Relaxed structures from a DFT study of interstitial Cu at the coherent twin boundary on (111) in BN (F-43m)

They can include metastable forms and reference structures, such as a clean host or a free molecule. Learned potentials proposed many of the starting structures, and made any amorphous part.

A guest at one site (B192CuN192, charge +1), relaxed in r2SCAN:
385
Lattice="7.6573 -4.4209 0 0 8.8419 0 0 0 33.382" pbc="T T T"
N 6.398 -2.221 1.53
N 2.568 -0.028 1.492
N 5.123 -0.01 1.527
N 1.283 2.197 1.499
N 3.876 2.213 1.458
N 6.405 2.203 1.521
N 0.007 4.414 1.509
N 2.573 4.414 1.503
N 5.137 4.422 1.508
N 1.292 6.611 1.516
N 3.846 6.62 1.525
N 0.016 8.826 1.524
B 2.585 1.45 1.932
B 5.12 -2.95 2.043
B 3.844 -0.749 2.035
B 6.397 -0.749 2.043
B 0.009 1.45 2.031
B 5.137 1.467 2.024
B 1.274 3.684 1.985
B 3.878 3.692 1.973
B 6.398 3.671 2.041
B 0.015 5.881 2.036
B 2.57 5.886 2.036
B 1.288 8.078 2.016
N 2.763 1.539 3.39
N 7.619 -2.996 3.63
N 5.102 -2.944 3.629
N 6.403 -0.755 3.632
N 3.84 -0.74 3.617
N 5.16 1.465 3.616
N 1.296 3.693 3.558
N 3.894 3.73 3.585
N 6.381 3.665 3.633
N 0.011 5.863 3.624
N 2.566 5.886 3.621
N 1.27 8.025 3.588
B 2.654 3.017 3.728
B 3.898 0.741 4.085
B 1.295 5.159 4.147
B 5.113 -1.478 4.157
B 0.996 0.462 4.205
B 6.401 0.72 4.154
B 0.007 2.935 4.153
B 5.121 2.932 4.156
B 7.626 2.881 4.16
B 6.334 5.14 4.166
B 3.838 5.178 4.154
B 2.569 7.347 4.153
Cu 1.96 1.848 4.931
N 5.099 -1.469 5.729
N 1.173 0.462 5.726
N 3.796 0.747 5.719
N 6.356 0.735 5.73
N 5.081 2.949 5.737
N 7.607 2.896 5.737
N 1.265 5.166 5.729
N 3.83 5.174 5.733
N 6.352 5.154 5.739
N 2.559 7.328 5.724
N 7.642 -1.435 5.768
N 2.566 3.07 6.04
B 6.36 -2.21 6.277
B 2.523 -0.081 6.266
B 5.086 0.001 6.258
B 7.628 0.044 6.271
B 3.833 2.245 6.35
B 6.348 2.192 6.267
B 5.081 4.425 6.269
B 7.575 4.365 6.302
B 2.557 4.507 6.313
B 1.254 6.622 6.261
B 3.831 6.628 6.26
B 1.238 2.511 6.51
N 3.817 -2.198 7.827
N 6.362 -2.205 7.831
N 2.529 0.001 7.822
N 5.087 0.006 7.823
N 7.64 0.02 7.836
N 6.358 2.211 7.832
N 5.082 4.427 7.832
N 7.619 4.415 7.846
N 1.258 6.643 7.826
N 1.237 2.218 7.917
N 3.833 2.207 7.878
N 2.539 4.478 7.881
B 7.616 -2.952 8.391
B 3.815 -0.731 8.36
B 6.361 -0.727 8.364
B 2.548 1.471 8.385
B 5.097 1.474 8.384
B 7.638 1.491 8.367
B 1.261 3.739 8.419
B 3.814 3.704 8.39
B 6.352 3.683 8.375
B 2.54 5.925 8.387
B 5.084 5.903 8.365
B 1.25 8.109 8.365
N 7.632 -2.944 9.943
N 3.814 -0.727 9.928
N 6.366 -0.729 9.929
N 2.538 1.478 9.939
N 5.095 1.477 9.942
N 7.642 1.486 9.933
N 3.813 3.695 9.945
N 6.359 3.688 9.937
N 2.538 5.917 9.945
N 5.087 5.903 9.931
N 1.258 8.114 9.931
N 1.26 3.704 9.954
B 3.815 -2.197 10.466
B 6.361 -2.203 10.466
B 2.537 0.005 10.464
B 5.091 0.007 10.464
B 7.637 0.014 10.47
B 1.259 2.217 10.471
B 3.817 2.217 10.47
B 6.366 2.217 10.468
B 2.541 4.439 10.477
B 5.089 4.43 10.468
B 7.638 4.425 10.467
B 1.261 6.645 10.467
N 3.817 -2.201 12.015
N 6.366 -2.202 12.014
N 2.539 0.006 12.013
N 5.092 0.006 12.014
N 7.642 0.009 12.016
N 1.263 2.218 12.015
N 3.816 2.218 12.015
N 6.368 2.218 12.016
N 2.54 4.431 12.019
N 5.092 4.43 12.016
N 7.643 4.427 12.015
N 1.262 6.641 12.016
B 6.368 -3.677 12.54
B 2.54 -1.466 12.54
B 5.092 -1.466 12.541
B 7.643 -1.466 12.54
B 1.264 0.742 12.539
B 3.816 0.743 12.539
B 6.367 0.744 12.542
B 2.541 2.955 12.541
B 5.093 2.955 12.541
B 7.644 2.954 12.542
B 1.263 5.167 12.542
B 3.818 5.167 12.542
N 6.371 -3.678 14.091
N 2.542 -1.467 14.091
N 5.095 -1.467 14.091
N 7.647 -1.467 14.09
N 1.266 0.743 14.09
N 3.818 0.743 14.09
N 6.37 0.743 14.091
N 2.542 2.953 14.09
N 5.095 2.954 14.091
N 7.647 2.954 14.092
N 1.265 5.164 14.091
N 3.819 5.165 14.092
B 5.096 -2.941 14.615
B 7.648 -2.942 14.614
B 1.267 -0.731 14.614
B 3.819 -0.731 14.614
B 6.371 -0.731 14.615
B 2.543 1.479 14.614
B 5.095 1.479 14.614
B 7.647 1.48 14.615
B 1.266 3.69 14.614
B 3.819 3.69 14.614
B 6.372 3.69 14.615
B 2.543 5.901 14.615
N 5.098 -2.943 16.167
N 7.65 -2.943 16.166
N 1.269 -0.732 16.167
N 3.821 -0.732 16.167
N 6.374 -0.732 16.167
N 2.545 1.478 16.166
N 5.097 1.478 16.167
N 7.65 1.478 16.167
N 1.269 3.689 16.166
N 3.821 3.689 16.167
N 6.374 3.689 16.167
N 2.545 5.899 16.167
B 7.651 -4.417 16.689
B 3.822 -2.206 16.689
B 6.375 -2.206 16.689
B 2.546 0.004 16.689
B 5.098 0.004 16.689
B 7.651 0.004 16.689
B 1.27 2.215 16.688
B 3.822 2.215 16.688
B 6.374 2.215 16.689
B 2.546 4.425 16.689
B 5.098 4.425 16.689
B 1.27 6.636 16.689
N 7.653 -4.418 18.243
N 3.825 -2.207 18.243
N 6.377 -2.207 18.243
N 2.548 0.003 18.243
N 5.101 0.003 18.243
N 7.653 0.003 18.243
N 1.272 2.213 18.243
N 3.824 2.213 18.243
N 6.377 2.213 18.243
N 2.548 4.424 18.243
N 5.101 4.424 18.243
N 1.272 6.634 18.243
B 6.378 -3.681 18.763
B 2.549 -1.471 18.763
B 5.102 -1.471 18.763
B 7.654 -1.471 18.763
B 1.273 0.739 18.763
B 3.825 0.739 18.763
B 6.378 0.739 18.763
B 2.549 2.95 18.763
B 5.101 2.95 18.763
B 7.654 2.95 18.763
B 1.273 5.16 18.763
B 3.825 5.16 18.763
N 6.38 -3.683 20.32
N 2.551 -1.472 20.32
N 5.104 -1.472 20.32
N 7.656 -1.472 20.32
N 1.275 0.738 20.32
N 3.828 0.738 20.32
N 6.38 0.738 20.32
N 2.551 2.949 20.32
N 5.104 2.949 20.32
N 7.656 2.949 20.32
N 1.275 5.159 20.32
N 3.828 5.159 20.32
B 5.105 -2.946 20.838
B 1.276 -0.736 20.838
B 3.828 -0.736 20.838
B 6.381 -0.736 20.838
B 0 1.475 20.838
B 2.552 1.475 20.838
B 5.105 1.475 20.838
B 1.276 3.685 20.838
B 3.828 3.685 20.838
B 6.381 3.685 20.838
B 0 5.896 20.838
B 2.552 5.896 20.838
N 5.107 -2.948 22.397
N 1.278 -0.737 22.397
N 3.831 -0.737 22.397
N 6.383 -0.737 22.397
N 0.002 1.473 22.397
N 2.554 1.473 22.397
N 5.107 1.473 22.397
N 1.278 3.684 22.397
N 3.831 3.684 22.397
N 6.383 3.684 22.397
N 0.002 5.894 22.397
N 2.554 5.894 22.397
B 3.831 -2.211 22.914
B 6.384 -2.211 22.914
B 0.003 -0.001 22.914
B 2.555 -0.001 22.914
B 5.108 -0.001 22.914
B 1.279 2.21 22.914
B 3.831 2.21 22.914
B 6.384 2.21 22.914
B 0.003 4.42 22.914
B 2.555 4.42 22.914
B 5.108 4.42 22.914
B 1.279 6.631 22.914
N 3.834 -2.212 24.474
N 6.386 -2.212 24.474
N 0.005 -0.002 24.474
N 2.558 -0.002 24.474
N 5.11 -0.002 24.474
N 1.281 2.209 24.474
N 3.834 2.209 24.474
N 6.386 2.209 24.474
N 0.005 4.419 24.474
N 2.558 4.419 24.474
N 5.11 4.419 24.474
N 1.281 6.629 24.474
B 6.387 -3.686 24.994
B 2.558 -1.476 24.994
B 5.111 -1.476 24.994
B 1.282 0.735 24.994
B 3.835 0.734 24.994
B 6.387 0.735 24.994
B 0.006 2.945 24.994
B 2.558 2.945 24.994
B 5.111 2.945 24.994
B 1.282 5.155 24.994
B 3.835 5.155 24.994
B 0.006 7.366 24.994
N 6.39 -3.688 26.57
N 2.561 -1.478 26.57
N 5.113 -1.477 26.57
N 1.285 0.733 26.569
N 3.837 0.733 26.57
N 6.389 0.733 26.57
N 0.008 2.944 26.57
N 2.561 2.944 26.569
N 5.113 2.944 26.57
N 1.285 5.154 26.57
N 3.837 5.154 26.57
N 0.009 7.365 26.569
B 3.838 -2.215 27.086
B 6.39 -2.214 27.086
B 0.01 -0.004 27.085
B 2.562 -0.004 27.086
B 5.114 -0.004 27.086
B 1.285 2.206 27.085
B 3.838 2.206 27.086
B 6.39 2.207 27.085
B 0.009 4.417 27.086
B 2.561 4.417 27.085
B 5.114 4.417 27.086
B 1.285 6.627 27.086
N 0.012 -0.005 28.649
N 1.288 2.205 28.65
N 6.393 2.206 28.65
N 2.564 4.415 28.65
N 3.84 -2.216 28.65
N 6.393 -2.216 28.651
N 2.564 -0.006 28.65
N 5.116 -0.005 28.65
N 3.84 2.205 28.65
N 0.011 4.416 28.651
N 5.117 4.416 28.65
N 1.288 6.626 28.65
B 5.117 -2.953 29.162
B 1.289 -0.743 29.162
B 3.841 -0.744 29.162
B 6.392 -0.742 29.162
B 0.013 1.468 29.161
B 2.565 1.468 29.162
B 5.117 1.468 29.161
B 1.288 3.678 29.162
B 3.841 3.679 29.162
B 6.395 3.679 29.161
B 0.012 5.889 29.162
B 2.565 5.888 29.162
N 5.12 -2.954 30.732
N 1.291 -0.745 30.73
N 3.843 -0.746 30.73
N 6.394 -0.743 30.732
N 0.015 1.467 30.729
N 2.567 1.466 30.73
N 5.12 1.467 30.728
N 1.289 3.677 30.729
N 3.844 3.678 30.729
N 6.399 3.679 30.728
N 0.014 5.888 30.731
N 2.567 5.886 30.729
B 6.399 -3.689 31.24
B 5.12 -1.481 31.243
B 1.291 0.728 31.239
B 3.845 0.727 31.239
B 6.394 0.731 31.241
B 0.012 2.941 31.239
B 2.567 2.94 31.238
B 5.125 2.943 31.235
B 1.29 5.15 31.239
B 3.845 5.151 31.24
B 0.016 7.361 31.241
B 2.568 7.357 31.239
N 6.402 -3.689 32.813
N 5.121 -1.483 32.819
N 1.291 0.725 32.809
N 3.848 0.725 32.806
N 6.395 0.73 32.814
N 0.012 2.94 32.81
N 2.569 2.939 32.805
N 5.133 2.945 32.799
N 1.291 5.148 32.81
N 3.848 5.15 32.811
N 0.019 7.359 32.815
N 2.569 7.352 32.808
B 3.846 -2.221 33.327
B 6.397 -2.218 33.328
B 0.017 -0.011 33.323
B 2.57 -0.021 33.311
B 5.122 -0.009 33.327
B 1.286 2.2 33.311
B 3.863 2.207 33.298
B 6.402 2.204 33.323
B 0.01 4.414 33.318
B 2.57 4.414 33.313
B 5.131 4.418 33.314
B 1.293 6.617 33.322

A guest at one site (B192CuN192, charge +1), relaxed in r2SCAN:
385
Lattice="7.6573 -4.4209 0 0 8.8419 0 0 0 33.382" pbc="T T T"
N 3.83 -2.211 1.536
N 6.381 -2.212 1.536
N 2.554 -0.001 1.54
N 5.106 0.001 1.531
N 7.65 0.002 1.522
N 1.276 2.209 1.54
N 3.829 2.211 1.54
N 6.387 2.215 1.522
N 2.551 4.42 1.531
N 5.104 4.421 1.536
N 1.278 6.624 1.522
N 0.001 8.84 1.531
B 7.656 -2.95 2.046
B 5.105 -2.948 2.048
B 3.832 -0.737 2.046
B 6.378 -0.737 2.041
B 5.118 1.48 2.031
B 1.264 3.691 2.031
B 3.827 3.686 2.046
B 6.383 3.687 2.041
B 0 5.894 2.033
B 2.554 5.891 2.041
B 1.276 8.09 2.031
B 2.553 1.473 2.055
N 7.653 -2.956 3.63
N 5.105 -2.948 3.625
N 3.838 -0.737 3.63
N 6.377 -0.739 3.619
N 5.138 1.488 3.589
N 1.247 3.705 3.589
N 3.824 3.692 3.63
N 6.382 3.688 3.619
N 0 5.894 3.612
N 2.556 5.891 3.619
N 1.272 8.068 3.589
N 2.553 1.473 3.657
B 5.109 -1.481 4.144
B 7.646 -1.47 4.123
B 1.237 0.662 4.117
B 3.913 0.739 4.117
B 6.4 0.735 4.13
B 7.647 2.931 4.13
B 2.508 3.018 4.117
B 5.115 2.955 4.123
B 1.268 5.174 4.13
B 3.833 5.164 4.144
B 6.374 5.157 4.144
B 2.555 7.355 4.123
N 5.114 -1.495 5.724
N 7.585 -1.444 5.709
N 1.146 0.464 5.66
N 6.426 0.731 5.721
N 4.13 0.759 5.66
N 7.63 2.911 5.721
N 5.167 2.994 5.709
N 2.382 3.196 5.66
N 1.259 5.199 5.721
N 3.843 5.175 5.724
N 6.359 5.16 5.724
N 2.562 7.29 5.709
Cu 2.553 1.473 5.97
B 6.359 -2.223 6.25
B 7.654 0.048 6.247
B 6.425 2.189 6.247
B 5.106 4.446 6.25
B 1.236 6.603 6.247
B 3.851 6.618 6.25
B 2.29 -0.289 6.335
B 5.186 -0.054 6.258
B 4.211 2.127 6.335
B 1.158 2.582 6.335
B 7.57 4.377 6.258
B 2.559 4.517 6.258
N 3.832 -2.213 7.815
N 6.378 -2.213 7.815
N 2.515 -0.047 7.83
N 5.118 -0.015 7.824
N 3.888 2.201 7.83
N 6.391 2.204 7.821
N 1.255 2.266 7.83
N 0 4.432 7.821
N 2.559 4.439 7.824
N 5.105 4.424 7.815
N 7.638 4.416 7.824
N 1.266 6.625 7.821
B 7.638 -2.945 8.349
B 3.836 -0.756 8.349
B 2.553 1.473 8.341
B 3.841 3.699 8.349
B 5.105 -2.948 8.353
B 6.385 -0.744 8.358
B 5.143 1.451 8.382
B 1.277 3.727 8.382
B 6.373 3.683 8.358
B 0 5.894 8.36
B 2.556 5.901 8.358
B 1.238 8.083 8.382
N 5.105 -2.948 9.917
N 3.829 -0.738 9.913
N 6.385 -0.741 9.921
N -0.001 1.473 9.913
N 2.553 1.473 9.897
N 5.115 1.466 9.928
N 1.278 3.695 9.928
N 3.829 3.684 9.913
N 6.376 3.682 9.921
N 0 5.894 9.924
N 2.554 5.899 9.921
N 1.266 8.1 9.928
B 2.551 -0.004 10.445
B 1.274 2.213 10.445
B 3.833 2.211 10.445
B 3.83 -2.211 10.451
B 6.381 -2.212 10.451
B 5.108 -0.006 10.454
B 7.656 0.002 10.458
B 6.385 2.21 10.458
B 2.556 4.426 10.454
B 5.105 4.421 10.451
B 7.651 4.42 10.454
B 1.275 6.628 10.458
N 7.656 -4.421 12.001
N 3.83 -2.21 12
N 6.382 -2.212 12
N 2.552 0.001 11.994
N 5.105 -0.003 12.001
N 1.278 2.21 11.994
N 3.828 2.209 11.994
N 6.382 2.21 12.004
N 0 4.421 12.004
N 2.554 4.422 12.001
N 5.104 4.421 12
N 1.276 6.63 12.004
B 6.38 -3.684 12.529
B 2.553 -1.474 12.527
B 5.105 -1.475 12.529
B 1.276 0.737 12.525
B 3.829 0.736 12.525
B 6.381 0.736 12.531
B 0 2.946 12.527
B 2.553 2.947 12.525
B 5.105 2.947 12.527
B 1.277 5.157 12.531
B 3.829 5.158 12.529
B 0 7.368 12.531
N 6.381 -3.685 14.079
N 2.553 -1.473 14.078
N 5.105 -1.475 14.079
N 1.277 0.737 14.077
N 3.828 0.736 14.077
N 6.381 0.736 14.08
N 0.001 2.946 14.078
N 2.553 2.946 14.077
N 5.104 2.947 14.078
N 1.277 5.157 14.08
N 3.829 5.158 14.079
N 0 7.368 14.08
B 5.105 -2.948 14.606
B 1.277 -0.737 14.605
B 3.829 -0.737 14.605
B 6.381 -0.738 14.606
B 0 1.473 14.605
B 2.553 1.473 14.604
B 5.105 1.473 14.605
B 1.277 3.683 14.605
B 3.829 3.684 14.605
B 6.381 3.684 14.606
B 0 5.894 14.607
B 2.553 5.894 14.606
N 5.105 -2.948 16.159
N 1.277 -0.737 16.158
N 3.829 -0.737 16.158
N 6.382 -0.738 16.158
N 0 1.473 16.158
N 2.553 1.473 16.157
N 5.105 1.473 16.158
N 1.277 3.683 16.158
N 3.829 3.683 16.158
N 6.381 3.683 16.158
N 0 5.894 16.159
N 2.553 5.894 16.158
B 3.829 -2.211 16.683
B 6.381 -2.211 16.683
B 0 -0.001 16.683
B 2.553 0 16.683
B 5.105 -0.001 16.683
B 1.277 2.21 16.683
B 3.829 2.21 16.683
B 6.381 2.21 16.683
B 0 4.42 16.683
B 2.553 4.42 16.683
B 5.105 4.42 16.683
B 1.276 6.631 16.683
N 3.829 -2.211 18.238
N 6.381 -2.211 18.238
N 0 -0.001 18.238
N 2.553 0 18.238
N 5.105 -0.001 18.238
N 1.276 2.21 18.238
N 3.829 2.21 18.238
N 6.381 2.21 18.238
N 0 4.42 18.238
N 2.553 4.42 18.238
N 5.105 4.42 18.238
N 1.276 6.631 18.238
B 6.381 -3.685 18.761
B 2.553 -1.474 18.761
B 5.105 -1.474 18.761
B 1.276 0.736 18.761
B 3.829 0.736 18.761
B 6.381 0.736 18.761
B 0 2.947 18.761
B 2.553 2.947 18.761
B 5.105 2.947 18.761
B 1.276 5.157 18.761
B 3.829 5.157 18.761
B 0 7.368 18.761
N 6.381 -3.685 20.318
N 2.553 -1.474 20.318
N 5.105 -1.474 20.318
N 1.276 0.736 20.318
N 3.829 0.736 20.318
N 6.381 0.736 20.318
N 0 2.947 20.318
N 2.553 2.947 20.318
N 5.105 2.947 20.318
N 1.276 5.157 20.318
N 3.829 5.157 20.318
N 0 7.368 20.318
B 5.105 -2.948 20.84
B 1.276 -0.737 20.84
B 3.829 -0.737 20.84
B 6.381 -0.737 20.84
B 0 1.473 20.84
B 2.553 1.473 20.84
B 5.105 1.473 20.84
B 1.276 3.684 20.84
B 3.829 3.684 20.84
B 6.381 3.684 20.84
B 0 5.894 20.84
B 2.553 5.894 20.84
N 5.105 -2.948 22.399
N 1.276 -0.737 22.399
N 3.829 -0.737 22.399
N 6.381 -0.737 22.399
N 0 1.473 22.399
N 2.553 1.473 22.399
N 5.105 1.473 22.399
N 1.276 3.684 22.399
N 3.829 3.684 22.399
N 6.381 3.684 22.399
N 0 5.894 22.399
N 2.553 5.894 22.399
B 3.829 -2.211 22.919
B 6.381 -2.211 22.919
B 0 -0.001 22.919
B 2.553 -0.001 22.919
B 5.105 -0.001 22.919
B 1.276 2.21 22.919
B 3.829 2.21 22.919
B 6.381 2.21 22.919
B 0 4.42 22.919
B 2.553 4.42 22.919
B 5.105 4.42 22.919
B 1.276 6.631 22.919
N 3.829 -2.211 24.48
N 6.381 -2.211 24.48
N 0 -0.001 24.48
N 2.553 -0.001 24.48
N 5.105 -0.001 24.48
N 1.276 2.21 24.48
N 3.829 2.21 24.48
N 6.381 2.21 24.48
N 0 4.42 24.48
N 2.553 4.42 24.48
N 5.105 4.42 24.48
N 1.276 6.631 24.48
B 6.381 -3.685 25.002
B 2.553 -1.474 25.002
B 5.105 -1.474 25.002
B 1.276 0.736 25.002
B 3.829 0.736 25.002
B 6.381 0.736 25.002
B 0 2.947 25.002
B 2.553 2.947 25.002
B 5.105 2.947 25.002
B 1.276 5.157 25.002
B 3.829 5.157 25.002
B 0 7.368 25.002
N 6.381 -3.685 26.579
N 2.553 -1.474 26.579
N 5.105 -1.474 26.579
N 1.276 0.736 26.579
N 3.829 0.736 26.579
N 6.381 0.736 26.579
N 0 2.947 26.579
N 2.553 2.947 26.579
N 5.105 2.947 26.579
N 1.276 5.157 26.579
N 3.829 5.157 26.579
N 0 7.368 26.579
B 3.829 -2.211 27.098
B 6.381 -2.211 27.098
B 0 -0.001 27.098
B 2.553 -0.001 27.098
B 5.105 -0.001 27.098
B 1.276 2.21 27.098
B 3.829 2.21 27.098
B 6.381 2.21 27.098
B 0 4.42 27.098
B 2.553 4.42 27.098
B 5.105 4.42 27.098
B 1.276 6.631 27.098
N 3.829 -2.211 28.663
N 6.381 -2.211 28.663
N 0 -0.001 28.663
N 2.553 0 28.663
N 5.105 -0.001 28.663
N 1.276 2.21 28.663
N 3.829 2.21 28.663
N 6.381 2.21 28.662
N 0 4.42 28.662
N 2.553 4.42 28.663
N 5.105 4.42 28.663
N 1.277 6.631 28.662
B 5.105 -2.948 29.178
B 1.277 -0.737 29.177
B 3.829 -0.737 29.178
B 6.381 -0.738 29.177
B 0 1.473 29.178
B 2.553 1.473 29.177
B 5.105 1.473 29.177
B 1.276 3.683 29.177
B 3.829 3.684 29.178
B 6.381 3.684 29.177
B 0 5.894 29.177
B 2.553 5.894 29.177
N 5.105 -2.948 30.746
N 1.277 -0.737 30.746
N 3.829 -0.737 30.746
N 6.381 -0.738 30.746
N 0 1.473 30.746
N 2.553 1.473 30.746
N 5.104 1.474 30.746
N 1.276 3.683 30.746
N 3.828 3.684 30.746
N 6.381 3.684 30.746
N 0 5.894 30.744
N 2.553 5.894 30.746
B 6.381 -3.685 31.259
B 2.553 -1.474 31.259
B 5.105 -1.474 31.259
B 1.277 0.736 31.259
B 3.829 0.737 31.259
B 6.381 0.737 31.257
B 0 2.946 31.259
B 2.552 2.946 31.259
B 5.104 2.947 31.259
B 1.276 5.156 31.257
B 3.829 5.158 31.259
B 0.001 7.368 31.257
N 2.554 -1.474 32.83
N 5.105 -1.474 32.831
N 1.277 0.736 32.832
N 3.829 0.737 32.832
N 6.38 0.737 32.826
N 0 2.945 32.83
N 2.552 2.946 32.832
N 5.104 2.948 32.83
N 1.276 5.156 32.826
N 3.829 5.158 32.831
N 6.381 5.157 32.831
N 0.002 7.368 32.826
B 3.83 -2.211 33.342
B 6.381 -2.212 33.342
B 0 -0.001 33.34
B 2.554 0 33.344
B 5.105 0 33.34
B 7.654 0 33.336
B 1.277 2.208 33.344
B 3.827 2.21 33.344
B 6.383 2.212 33.336
B 2.553 4.42 33.34
B 5.104 4.421 33.342
B 1.278 6.628 33.336
